Relaxed structures: Pbam PbZrO3(001) on P-4m2 AlGaAs2(100) [zincblende (110)]

1 cell of PbZrO3(001) on 3 of AlGaAs2(100), with [100] along [001]; the film is strained by +1.6% and −3.5% in the plane and +0.7% along its normal. The learned potential PET-MAD placed the film on the substrate, for up to three pairs of terminations. DFT then relaxed up to 6 Å on each side of the interface, with the rest of the substrate held and the rest of the film rigid, and the same atoms of each slab alone.

The interface (18 Al, 36 As, 18 Ga, 72 O, 24 Pb and 24 Zr atoms), relaxed in r2SCAN+rVV10:
192
Lattice="0 5.6719 0 -11.9877 0 0 0 0 60.48" pbc="T T F"
As -9.993 4.082 6.566
As -5.997 4.082 6.566
As -2.001 4.082 6.566
Ga -7.995 5.254 7.258
Ga -3.999 5.254 7.258
Ga -0.003 5.254 7.258
Al -9.99 2.846 8.698
Al -5.994 2.846 8.698
Al -1.998 2.846 8.698
As -7.994 1.431 8.815
As -3.998 1.431 8.815
As -0.002 1.431 8.815
As -9.987 4.216 10.77
As -5.991 4.216 10.77
As -1.995 4.216 10.77
Ga -11.984 5.653 10.813
Ga -7.988 5.653 10.813
Ga -3.992 5.653 10.813
As -7.992 1.421 12.791
As -3.996 1.421 12.791
As 0 1.421 12.791
Al -9.99 2.836 12.791
Al -5.994 2.836 12.791
Al -1.998 2.836 12.791
Ga -7.992 0 14.79
Ga -3.996 0 14.79
Ga 0 0 14.79
As -9.99 4.251 14.79
As -5.994 4.251 14.79
As -1.998 4.251 14.79
As -7.992 1.421 16.788
As -3.996 1.421 16.788
As 0 1.421 16.788
Al -9.99 2.836 16.788
Al -5.994 2.836 16.788
Al -1.998 2.836 16.788
Ga -7.992 0 18.785
Ga -3.996 0 18.785
Ga 0 0 18.785
As -9.99 4.251 18.785
As -5.994 4.251 18.785
As -1.998 4.251 18.785
As -7.992 1.421 20.783
As -3.996 1.421 20.783
As 0 1.421 20.783
Al -9.99 2.836 20.783
Al -5.994 2.836 20.783
Al -1.998 2.836 20.783
Ga -7.992 0 22.781
Ga -3.996 0 22.781
Ga 0 0 22.781
As -9.99 4.251 22.781
As -5.994 4.251 22.781
As -1.998 4.251 22.781
As -4.015 1.458 24.716
As -11.964 1.421 24.759
As -7.997 1.406 24.814
Al -6.029 2.847 24.788
Al -1.984 2.809 24.761
Al -9.968 2.869 24.83
Ga -3.987 0.003 26.636
As -2.04 4.232 26.739
Ga -0.026 5.612 26.701
As -5.985 4.27 26.795
Ga -7.973 0.068 26.889
As -9.965 4.285 26.876
As -0.102 1.41 28.604
As -3.943 1.126 28.735
Al -5.677 2.826 28.732
Al -2.145 2.781 28.698
As -7.994 1.482 28.937
Al -10.134 2.815 28.86
O -2.167 3.416 30.423
O -5.296 3.515 30.396
O -10.502 3.631 30.394
Zr -3.748 4.927 31.056
Zr -0.704 1.901 31.172
Zr -9.526 5.106 31.346
Zr -6.696 2.046 31.385
O -2.092 0.549 31.504
O -5.159 0.623 31.569
O -11.033 0.784 31.577
O -7.995 3.626 31.774
O -8.074 0.747 32.102
O -3.698 4.504 33.078
Pb -3.7 1.972 33.245
O -0.528 2.508 33.154
Pb -9.636 2.253 33.286
O -6.082 2.423 33.321
O -10.06 4.673 33.27
Pb -6.635 4.861 33.33
Pb -0.63 4.975 33.298
O -2.105 0.655 34.877
O -8.097 3.536 34.955
O -8.129 0.704 35.121
Zr -6.622 2.097 35.318
Zr -0.653 2.118 35.278
O -2.119 3.514 35.327
Zr -3.59 4.893 35.269
Zr -9.606 4.952 35.311
O -11.289 0.485 35.437
O -4.919 0.881 35.416
O -10.992 3.324 35.63
O -5.212 3.699 35.686
O -1.001 1.811 37.356
Pb -3.631 1.911 37.354
Pb -9.665 2.301 37.359
O -7.002 2.371 37.356
O -9.241 4.668 37.356
Pb -6.562 4.738 37.354
Pb -0.603 5.118 37.36
O -3.247 5.221 37.356
O -11.278 0.475 39.15
O -4.959 0.887 39.147
O -10.954 3.315 39.14
O -5.284 3.723 39.14
Zr -6.619 2.057 39.423
Zr -0.617 2.134 39.424
Zr -3.63 4.9 39.424
Zr -9.615 4.977 39.425
O -8.117 0.68 39.619
O -2.125 3.515 39.595
O -2.125 0.682 39.839
O -8.12 3.516 39.841
Pb -3.553 1.879 41.48
O -0.25 1.993 41.481
O -6.223 2.24 41.481
Pb -9.576 2.337 41.485
Pb -6.65 4.698 41.478
O -10.017 4.795 41.482
O -4.002 5.04 41.481
Pb -0.682 5.157 41.485
O -2.129 0.686 43.123
O -8.117 3.521 43.121
O -8.122 0.685 43.343
O -2.121 3.52 43.366
Zr -6.62 2.058 43.539
Zr -0.616 2.134 43.539
Zr -3.629 4.899 43.539
Zr -9.615 4.978 43.539
O -11.281 0.47 43.81
O -4.964 0.883 43.817
O -10.952 3.312 43.822
O -5.278 3.717 43.825
O -1.001 1.811 45.606
Pb -3.631 1.911 45.604
Pb -9.665 2.301 45.609
O -7.002 2.371 45.606
O -9.241 4.668 45.606
Pb -6.562 4.738 45.605
Pb -0.603 5.118 45.61
O -3.247 5.221 45.606
O -11.278 0.475 47.4
O -4.959 0.887 47.397
O -10.954 3.315 47.39
O -5.284 3.723 47.39
Zr -6.619 2.057 47.674
Zr -0.617 2.134 47.675
Zr -3.63 4.9 47.674
Zr -9.615 4.977 47.675
O -2.125 3.515 47.846
O -8.117 0.68 47.869
O -2.125 0.682 48.09
O -8.12 3.516 48.092
Pb -3.553 1.883 49.716
O -0.237 1.99 49.732
O -6.226 2.217 49.732
Pb -9.552 2.323 49.728
Pb -6.68 4.71 49.717
O -10.011 4.82 49.733
O -4.012 5.037 49.732
Pb -0.684 5.16 49.724
O -2.129 0.686 51.234
O -8.114 3.524 51.233
O -8.129 0.692 51.752
Zr -6.593 2.098 51.802
Zr -0.599 2.103 51.803
O -2.122 3.519 51.758
Zr -9.643 4.939 51.803
Zr -3.651 4.935 51.803
O -11.417 0.298 52.09
O -4.828 1.055 52.096
O -10.814 3.135 52.097
O -5.415 3.891 52.104
O -1.155 1.715 53.777
O -7.157 2.482 53.779
O -9.079 4.553 53.777
O -3.083 5.323 53.777
Pb -3.45 1.853 53.905
Pb -9.451 2.349 53.915
Pb -6.786 4.68 53.917
Pb -0.793 5.185 53.911

The strained slab of Pbam PbZrO3(001) alone (72 O, 24 Pb and 24 Zr atoms), relaxed in r2SCAN+rVV10:
120
Lattice="0 5.6719 0 -11.9877 0 0 0 0 38.4" pbc="T T F"
O -5.004 0.758 7.698
O -10.988 3.422 7.683
O -5.242 3.592 7.719
O -11.252 0.577 7.753
O -8.12 0.668 8.117
Zr -6.504 2.033 8.079
Zr -0.507 2.16 8.072
O -2.115 3.532 8.113
Zr -3.747 4.878 8.072
Zr -9.731 4.977 8.081
O -2.13 0.691 8.355
O -8.118 3.505 8.37
Pb -3.439 1.961 9.899
Pb -9.43 2.226 9.912
Pb -6.802 4.793 9.909
Pb -0.801 5.069 9.866
O -6.249 2.091 10.023
O -0.265 2.116 10.018
O -9.987 4.896 10.023
O -3.99 4.949 10.02
O -2.127 0.682 11.604
O -8.12 3.506 11.606
O -8.114 0.67 11.871
O -2.126 3.512 11.911
Zr -6.606 2.064 12.104
Zr -0.612 2.118 12.094
Zr -3.63 4.909 12.094
Zr -9.629 4.957 12.103
O -11.256 0.497 12.393
O -4.978 0.858 12.404
O -10.976 3.334 12.408
O -5.261 3.694 12.394
O -1 1.807 14.143
Pb -3.629 1.907 14.142
Pb -9.663 2.298 14.147
O -7.001 2.367 14.144
O -9.24 4.665 14.144
Pb -6.561 4.734 14.142
Pb -0.602 5.115 14.147
O -3.246 5.217 14.143
O -11.277 0.472 15.937
O -4.958 0.883 15.934
O -10.953 3.311 15.927
O -5.283 3.719 15.927
Zr -6.618 2.054 16.211
Zr -0.616 2.131 16.212
Zr -3.629 4.896 16.212
Zr -9.614 4.974 16.212
O -8.116 0.677 16.406
O -2.124 3.512 16.383
O -2.124 0.678 16.627
O -8.119 3.512 16.629
Pb -3.551 1.875 18.268
O -0.249 1.99 18.269
O -6.222 2.237 18.268
Pb -9.575 2.334 18.272
Pb -6.649 4.695 18.266
O -10.016 4.792 18.269
O -4.001 5.036 18.269
Pb -0.68 5.154 18.273
O -2.128 0.682 19.911
O -8.116 3.517 19.909
O -8.12 0.682 20.131
O -2.119 3.516 20.154
Zr -6.619 2.054 20.326
Zr -0.615 2.131 20.326
Zr -3.628 4.896 20.326
Zr -9.614 4.974 20.327
O -11.28 0.467 20.597
O -4.963 0.879 20.604
O -10.951 3.308 20.61
O -5.277 3.713 20.612
O -1 1.807 22.394
Pb -3.629 1.907 22.392
Pb -9.663 2.298 22.397
O -7.001 2.367 22.394
O -9.24 4.665 22.394
Pb -6.561 4.734 22.392
Pb -0.602 5.115 22.398
O -3.246 5.217 22.394
O -11.277 0.472 24.188
O -4.958 0.883 24.185
O -10.953 3.311 24.177
O -5.283 3.719 24.178
Zr -6.618 2.054 24.461
Zr -0.616 2.131 24.462
Zr -3.629 4.896 24.462
Zr -9.614 4.974 24.463
O -2.124 3.512 24.633
O -8.116 0.677 24.657
O -2.124 0.678 24.877
O -8.119 3.512 24.879
Pb -3.552 1.88 26.504
O -0.236 1.987 26.52
O -6.225 2.214 26.52
Pb -9.551 2.32 26.516
Pb -6.679 4.707 26.504
O -10.01 4.816 26.52
O -4.011 5.034 26.52
Pb -0.683 5.156 26.511
O -2.128 0.683 28.022
O -8.113 3.521 28.02
O -8.128 0.689 28.539
O -2.12 3.515 28.546
Zr -6.592 2.094 28.589
Zr -0.598 2.099 28.591
Zr -9.642 4.935 28.591
Zr -3.649 4.932 28.591
O -11.416 0.294 28.878
O -4.827 1.052 28.884
O -10.813 3.131 28.884
O -5.413 3.888 28.891
O -1.154 1.712 30.565
O -7.155 2.479 30.566
O -9.078 4.549 30.565
O -3.081 5.319 30.565
Pb -3.449 1.85 30.693
Pb -9.45 2.346 30.702
Pb -6.784 4.676 30.705
Pb -0.791 5.182 30.698

The interface (18 Al, 36 As, 18 Ga, 72 O, 24 Pb and 24 Zr atoms), relaxed in r2SCAN+rVV10:
192
Lattice="0 5.6719 0 -11.9877 0 0 0 0 60.48" pbc="T T F"
As -9.993 4.082 6.575
As -5.997 4.082 6.575
As -2.001 4.082 6.575
Ga -7.995 5.254 7.267
Ga -3.999 5.254 7.267
Ga -0.003 5.254 7.267
Al -9.99 2.846 8.706
Al -5.994 2.846 8.706
Al -1.998 2.846 8.706
As -7.994 1.431 8.824
As -3.998 1.431 8.824
As -0.002 1.431 8.824
As -9.987 4.216 10.779
As -5.991 4.216 10.779
As -1.995 4.216 10.779
Ga -11.984 5.653 10.822
Ga -7.988 5.653 10.822
Ga -3.992 5.653 10.822
As -7.992 1.421 12.8
As -3.996 1.421 12.8
As 0 1.421 12.8
Al -9.99 2.836 12.8
Al -5.994 2.836 12.8
Al -1.998 2.836 12.8
Ga -7.992 0 14.798
Ga -3.996 0 14.798
Ga 0 0 14.798
As -9.99 4.251 14.798
As -5.994 4.251 14.798
As -1.998 4.251 14.798
As -7.992 1.421 16.796
As -3.996 1.421 16.796
As 0 1.421 16.796
Al -9.99 2.836 16.796
Al -5.994 2.836 16.796
Al -1.998 2.836 16.796
Ga -7.992 0 18.794
Ga -3.996 0 18.794
Ga 0 0 18.794
As -9.99 4.251 18.794
As -5.994 4.251 18.794
As -1.998 4.251 18.794
As -7.992 1.421 20.792
As -3.996 1.421 20.792
As 0 1.421 20.792
Al -9.99 2.836 20.792
Al -5.994 2.836 20.792
Al -1.998 2.836 20.792
Ga -7.992 0 22.79
Ga -3.996 0 22.79
Ga 0 0 22.79
As -9.99 4.251 22.79
As -5.994 4.251 22.79
As -1.998 4.251 22.79
As -7.97 1.457 24.726
As -3.988 1.405 24.824
As -0.02 1.42 24.768
Al -10 2.808 24.769
Al -5.956 2.847 24.799
Al -2.017 2.868 24.838
Ga -7.998 5.668 26.643
Ga -11.952 5.612 26.71
As -9.944 4.225 26.751
As -6 4.267 26.809
Ga -4.012 0.066 26.899
As -2.016 4.289 26.878
As -11.878 1.403 28.62
As -8.038 1.121 28.739
Al -9.834 2.776 28.715
Al -6.297 2.812 28.744
As -3.99 1.494 28.939
Al -1.843 2.817 28.857
O -9.802 3.415 30.439
O -6.673 3.478 30.423
O -1.465 3.638 30.385
Zr -8.231 4.933 31.056
Zr -11.281 1.884 31.19
Zr -5.258 2.043 31.39
Zr -2.415 5.077 31.391
O -9.857 0.568 31.49
O -6.761 0.563 31.549
O -0.979 0.828 31.594
O -3.968 3.604 31.819
O -3.887 0.711 32.111
O -8.294 4.533 33.097
Pb -8.287 2.028 33.157
O -11.408 2.547 33.167
Pb -2.33 2.196 33.331
O -5.884 2.312 33.342
O -1.867 4.633 33.3
Pb -5.328 4.914 33.314
Pb -11.319 4.898 33.396
O -9.584 0.945 35.017
O -3.866 0.652 35.052
O -3.815 3.488 35.07
Zr -11.263 2.097 35.322
Zr -5.344 2.142 35.349
O -10.113 3.85 35.251
Zr -8.352 4.881 35.325
Zr -2.348 4.975 35.343
O -0.729 0.64 35.361
O -6.935 3.47 35.648
O -6.841 0.656 35.739
O -0.848 3.49 35.741
Pb -8.268 1.853 37.38
O -4.965 1.968 37.381
O -10.939 2.215 37.38
Pb -2.304 2.311 37.384
Pb -11.366 4.673 37.378
O -2.745 4.77 37.381
O -8.717 5.014 37.381
Pb -5.397 5.132 37.385
O -6.844 0.66 39.023
O -0.845 3.495 39.021
O -0.849 0.66 39.243
O -6.836 3.494 39.266
Zr -11.336 2.032 39.438
Zr -5.332 2.109 39.438
Zr -8.344 4.873 39.438
Zr -2.342 4.952 39.439
O -4.009 0.445 39.709
O -9.679 0.857 39.716
O -3.679 3.286 39.722
O -9.994 3.691 39.724
O -5.716 1.785 41.506
Pb -8.346 1.885 41.504
O -11.717 2.345 41.506
Pb -2.392 2.275 41.509
O -1.969 4.643 41.506
Pb -11.277 4.712 41.504
Pb -5.319 5.093 41.51
O -7.962 5.195 41.506
O -4.005 0.45 43.3
O -9.675 0.861 43.297
O -3.682 3.289 43.289
O -10 3.697 43.29
Zr -11.335 2.032 43.573
Zr -5.332 2.109 43.574
Zr -8.345 4.874 43.574
Zr -2.343 4.952 43.575
O -6.84 3.49 43.745
O -0.844 0.654 43.769
O -6.841 0.656 43.989
O -0.848 3.49 43.991
Pb -8.268 1.853 45.631
O -4.965 1.968 45.631
O -10.939 2.215 45.631
Pb -2.304 2.311 45.635
Pb -11.366 4.673 45.628
O -2.745 4.77 45.632
O -8.717 5.014 45.631
Pb -5.397 5.132 45.635
O -6.844 0.66 47.273
O -0.845 3.495 47.271
O -0.849 0.66 47.493
O -6.836 3.494 47.516
Zr -11.336 2.032 47.689
Zr -5.332 2.109 47.689
Zr -8.344 4.873 47.689
Zr -2.342 4.952 47.689
O -4.009 0.445 47.96
O -9.679 0.857 47.967
O -3.679 3.286 47.972
O -9.994 3.691 47.975
Pb -8.362 1.902 49.743
Pb -2.365 2.251 49.742
Pb -11.299 4.731 49.743
Pb -5.318 5.08 49.74
O -5.676 1.766 49.761
O -11.691 2.373 49.753
O -2.006 4.61 49.76
O -7.985 5.216 49.756
O -4.126 0.259 51.607
O -9.568 1.026 51.59
O -3.539 3.088 51.625
O -10.082 3.848 51.557
Zr -11.363 2.066 51.842
Zr -5.374 2.081 51.849
Zr -8.304 4.892 51.84
Zr -2.305 4.93 51.848
O -0.867 0.689 52.002
O -6.833 3.491 51.995
O -6.842 0.657 52.26
O -0.809 3.529 52.258
O -4.784 1.843 53.83
O -10.761 2.311 53.821
O -2.895 4.691 53.828
O -8.915 5.13 53.817
Pb -8.542 1.705 53.88
Pb -2.562 2.429 53.864
Pb -11.133 4.547 53.909
Pb -5.116 5.263 53.881

The strained slab of Pbam PbZrO3(001) alone (72 O, 24 Pb and 24 Zr atoms), relaxed in r2SCAN+rVV10:
120
Lattice="0 5.6719 0 -11.9877 0 0 0 0 38.4" pbc="T T F"
O -6.829 0.635 7.643
O -0.836 3.471 7.652
O -0.833 0.635 7.905
O -6.83 3.47 7.908
Zr -5.45 2.017 8.157
Zr -11.445 2.09 8.161
Zr -8.205 4.927 8.158
Zr -2.214 4.856 8.16
O -3.866 0.535 8.345
O -3.798 3.371 8.347
O -9.859 3.571 8.35
O -9.792 0.735 8.351
Pb -8.514 2.014 9.976
Pb -2.516 2.103 9.979
Pb -11.138 4.849 9.977
Pb -5.143 4.932 9.977
O -5.721 1.865 10.095
O -11.716 2.238 10.099
O -1.947 4.704 10.098
O -7.934 5.076 10.095
O -3.939 0.492 11.826
O -9.726 0.774 11.819
O -3.729 3.329 11.813
O -9.928 3.613 11.814
Zr -11.335 2.023 12.173
Zr -5.338 2.085 12.167
Zr -8.318 4.861 12.167
Zr -2.323 4.923 12.174
O -0.835 0.636 12.408
O -6.829 3.472 12.405
O -6.83 0.637 12.575
O -0.838 3.471 12.578
Pb -8.258 1.834 14.217
O -4.955 1.949 14.218
O -10.928 2.196 14.217
Pb -2.294 2.293 14.221
Pb -11.355 4.654 14.214
O -2.735 4.751 14.218
O -8.707 4.995 14.217
Pb -5.387 5.113 14.221
O -6.834 0.641 15.859
O -0.834 3.476 15.858
O -0.839 0.641 16.08
O -6.826 3.475 16.103
Zr -11.325 2.013 16.275
Zr -5.321 2.09 16.275
Zr -8.334 4.855 16.275
Zr -2.332 4.933 16.276
O -3.999 0.426 16.546
O -9.669 0.838 16.553
O -3.669 3.268 16.559
O -9.983 3.672 16.561
O -5.706 1.766 18.342
Pb -8.336 1.866 18.34
O -11.707 2.326 18.343
Pb -2.382 2.257 18.346
O -1.959 4.624 18.343
Pb -11.267 4.694 18.341
Pb -5.308 5.074 18.346
O -7.952 5.176 18.342
O -3.995 0.431 20.136
O -9.665 0.842 20.134
O -3.672 3.271 20.126
O -9.989 3.678 20.126
Zr -11.324 2.013 20.41
Zr -5.322 2.09 20.411
Zr -8.335 4.856 20.411
Zr -2.333 4.933 20.411
O -0.834 0.636 20.605
O -6.83 3.471 20.582
O -6.83 0.637 20.826
O -0.838 3.471 20.828
Pb -8.258 1.834 22.467
O -4.955 1.949 22.468
O -10.928 2.196 22.467
Pb -2.294 2.293 22.471
Pb -11.355 4.654 22.465
O -2.735 4.751 22.468
O -8.707 4.995 22.468
Pb -5.387 5.113 22.472
O -6.834 0.641 24.11
O -0.834 3.476 24.108
O -0.839 0.641 24.33
O -6.826 3.475 24.353
Zr -11.325 2.013 24.525
Zr -5.321 2.09 24.525
Zr -8.334 4.855 24.525
Zr -2.332 4.933 24.526
O -3.999 0.426 24.796
O -9.669 0.838 24.803
O -3.669 3.268 24.809
O -9.983 3.672 24.811
O -5.666 1.747 26.598
Pb -8.351 1.883 26.579
Pb -2.355 2.233 26.579
O -11.681 2.355 26.59
O -1.996 4.592 26.596
Pb -11.289 4.712 26.579
Pb -5.308 5.061 26.577
O -7.975 5.197 26.592
O -4.116 0.24 28.444
O -9.558 1.007 28.427
O -10.072 3.83 28.394
O -3.529 3.069 28.462
Zr -11.352 2.047 28.678
Zr -5.364 2.062 28.686
Zr -8.294 4.873 28.677
Zr -2.295 4.912 28.685
O -0.857 0.67 28.839
O -6.822 3.472 28.832
O -6.832 0.638 29.097
O -0.798 3.51 29.095
Pb -8.532 1.687 30.716
O -4.774 1.825 30.667
O -10.751 2.292 30.658
Pb -2.551 2.411 30.701
Pb -11.123 4.528 30.746
O -2.885 4.672 30.665
O -8.905 5.111 30.654
Pb -5.106 5.244 30.717

The interface (18 Al, 36 As, 18 Ga, 72 O, 24 Pb and 24 Zr atoms), relaxed in r2SCAN+rVV10:
192
Lattice="0 5.6719 0 -11.9877 0 0 0 0 60.48" pbc="T T F"
As -8.001 1.241 6.561
As -4.005 1.241 6.561
As -0.009 1.241 6.561
Al -9.998 2.427 7.218
Al -6.002 2.427 7.218
Al -2.006 2.427 7.218
Ga -7.992 0.022 8.708
Ga -3.996 0.022 8.708
Ga 0 0.022 8.708
As -9.991 4.26 8.8
As -5.995 4.26 8.8
As -1.999 4.26 8.8
As -7.995 1.405 10.775
As -3.999 1.405 10.775
As -0.003 1.405 10.775
Al -9.992 2.828 10.8
Al -5.996 2.828 10.8
Al -2 2.828 10.8
Ga -7.992 0 12.786
Ga -3.996 0 12.786
Ga 0 0 12.786
As -9.99 4.251 12.786
As -5.994 4.251 12.786
As -1.998 4.251 12.786
As -7.992 1.421 14.783
As -3.996 1.421 14.783
As 0 1.421 14.783
Al -9.99 2.836 14.783
Al -5.994 2.836 14.783
Al -1.998 2.836 14.783
Ga -7.992 0 16.781
Ga -3.996 0 16.781
Ga 0 0 16.781
As -9.99 4.251 16.781
As -5.994 4.251 16.781
As -1.998 4.251 16.781
As -7.992 1.421 18.779
As -3.996 1.421 18.779
As 0 1.421 18.779
Al -9.99 2.836 18.779
Al -5.994 2.836 18.779
Al -1.998 2.836 18.779
Ga -7.992 0 20.777
Ga -3.996 0 20.777
Ga 0 0 20.777
As -9.99 4.251 20.777
As -5.994 4.251 20.777
As -1.998 4.251 20.777
As -7.992 1.421 22.775
As -3.996 1.421 22.775
As 0 1.421 22.775
Al -9.99 2.836 22.775
Al -5.994 2.836 22.775
Al -1.998 2.836 22.775
As -9.964 4.265 24.741
As -2.022 4.29 24.714
Ga -11.979 5.642 24.746
Ga -7.963 0.036 24.831
Ga -4.038 0.011 24.783
As -6.001 4.227 24.816
As -0.031 1.41 26.71
Al -10.011 2.791 26.679
Al -1.986 2.845 26.65
As -3.992 1.458 26.786
As -7.978 1.458 26.882
Al -5.99 2.917 26.913
As -10.099 4.144 28.63
Ga -0.107 5.578 28.62
As -1.923 3.978 28.749
Ga -3.709 5.615 28.663
Ga -8.167 5.589 28.832
As -6.005 4.317 28.936
O -8.7 0.694 30.54
O -3.254 0.689 30.49
O -0.105 0.657 30.476
Zr -1.674 2.105 31.081
Zr -10.586 4.899 31.181
Zr -7.561 2.211 31.374
Zr -4.62 4.897 31.385
O -0.053 3.499 31.503
O -3.129 3.46 31.56
O -9.031 3.599 31.573
O -6.021 0.751 31.743
O -6.066 3.552 32.029
O -1.619 1.705 33.085
Pb -10.649 2.245 33.221
Pb -1.619 4.818 33.245
O -10.492 5.341 33.173
O -8.031 1.839 33.284
Pb -4.636 2.047 33.295
Pb -7.554 5.06 33.274
O -4.082 5.251 33.316
O -0.045 3.477 34.864
O -6.084 0.694 34.956
O -6.075 3.532 35.097
O -0.153 0.629 35.345
Zr -7.584 2.128 35.318
Zr -1.56 2.069 35.282
Zr -10.598 4.987 35.29
Zr -4.587 4.95 35.322
O -2.878 3.739 35.417
O -9.236 3.366 35.458
O -8.981 0.531 35.667
O -3.198 0.893 35.673
O -7.208 1.854 37.361
Pb -4.529 1.923 37.359
Pb -10.558 2.304 37.365
O -1.214 2.406 37.361
O -10.955 4.668 37.361
Pb -1.597 4.768 37.359
Pb -7.631 5.158 37.364
O -4.969 5.228 37.361
O -8.921 0.5 39.144
O -3.251 0.908 39.145
O -9.244 3.332 39.154
O -2.926 3.744 39.152
Zr -1.597 2.085 39.429
Zr -7.582 2.163 39.429
Zr -4.586 4.915 39.428
Zr -10.571 4.992 39.429
O -0.092 0.701 39.6
O -6.083 3.537 39.624
O -6.087 0.701 39.846
O -0.092 3.539 39.844
Pb -4.617 1.884 41.483
O -7.984 1.981 41.486
O -1.969 2.225 41.486
Pb -10.636 2.343 41.49
Pb -1.519 4.736 41.485
O -10.204 4.851 41.486
O -4.19 5.098 41.486
Pb -7.543 5.194 41.49
O -6.083 0.706 43.126
O -0.096 3.543 43.128
O -6.088 3.542 43.348
O -0.087 0.705 43.371
Zr -1.596 2.084 43.544
Zr -7.581 2.163 43.544
Zr -4.587 4.915 43.544
Zr -10.571 4.992 43.544
O -8.918 0.497 43.827
O -3.245 0.902 43.83
O -9.248 3.328 43.815
O -2.93 3.74 43.822
O -7.208 1.854 45.611
Pb -4.529 1.923 45.609
Pb -10.558 2.304 45.615
O -1.214 2.406 45.611
O -10.955 4.668 45.611
Pb -1.597 4.768 45.609
Pb -7.631 5.158 45.614
O -4.969 5.228 45.611
O -8.921 0.5 47.395
O -3.251 0.908 47.395
O -9.244 3.332 47.405
O -2.926 3.744 47.402
Zr -1.597 2.085 47.679
Zr -7.582 2.163 47.68
Zr -4.586 4.915 47.679
Zr -10.571 4.992 47.68
O -0.092 0.701 47.85
O -6.083 3.537 47.874
O -6.087 0.701 48.097
O -0.092 3.539 48.094
Pb -4.647 1.896 49.721
O -7.978 2.005 49.738
O -1.979 2.222 49.737
Pb -10.638 2.345 49.728
Pb -1.52 4.74 49.721
O -10.192 4.848 49.737
O -4.192 5.074 49.737
Pb -7.519 5.18 49.733
O -6.081 0.71 51.237
O -0.095 3.543 51.239
O -0.088 0.704 51.763
Zr -7.61 2.124 51.808
Zr -1.617 2.121 51.808
O -6.096 3.549 51.757
Zr -10.553 4.96 51.808
Zr -4.56 4.955 51.807
O -8.78 0.32 52.102
O -3.381 1.076 52.109
O -9.384 3.155 52.095
O -2.795 3.912 52.101
O -7.046 1.738 53.782
O -1.049 2.508 53.782
O -11.11 4.573 53.782
O -5.123 5.339 53.783
Pb -4.752 1.865 53.922
Pb -10.747 2.37 53.916
Pb -1.416 4.71 53.91
Pb -7.418 5.206 53.92
